Relaxed structures: RbCuMnN2

Hydrostatic pressure was applied to RbCuMnN2. The atoms and the lattice relaxed at each pressure.

RbCuMnN2 (P-4m2), at 1.5 GPa, spin-polarized, relaxed in PBE (Quantum ESPRESSO):
{"group": "P-4m2", "cell": {"a": 3.59, "c": 6.321}, "sites": [["Cu", "1d", 0, 0, 0.5], ["Mn", "1c", 0.5, 0.5, 0.5], ["N", "2g", 0, 0.5, 0.6361], ["Rb", "1a", 0, 0, 0]]}

RbCuMnN2 (P-4m2), at 3 GPa, spin-polarized, relaxed in PBE (Quantum ESPRESSO):
{"group": "P-4m2", "cell": {"a": 3.568, "c": 6.266}, "sites": [["Cu", "1d", 0, 0, 0.5], ["Mn", "1c", 0.5, 0.5, 0.5], ["N", "2g", 0, 0.5, 0.6385], ["Rb", "1a", 0, 0, 0]]}

RbCuMnN2 (P-4m2), at 4.5 GPa, spin-polarized, relaxed in PBE (Quantum ESPRESSO):
{"group": "P-4m2", "cell": {"a": 3.549, "c": 6.215}, "sites": [["Cu", "1d", 0, 0, 0.5], ["Mn", "1c", 0.5, 0.5, 0.5], ["N", "2g", 0, 0.5, 0.6405], ["Rb", "1a", 0, 0, 0]]}

RbCuMnN2 (P-4m2), at 6 GPa, spin-polarized, relaxed in PBE (Quantum ESPRESSO):
{"group": "P-4m2", "cell": {"a": 3.532, "c": 6.173}, "sites": [["Cu", "1d", 0, 0, 0.5], ["Mn", "1c", 0.5, 0.5, 0.5], ["N", "2g", 0, 0.5, 0.6423], ["Rb", "1a", 0, 0, 0]]}
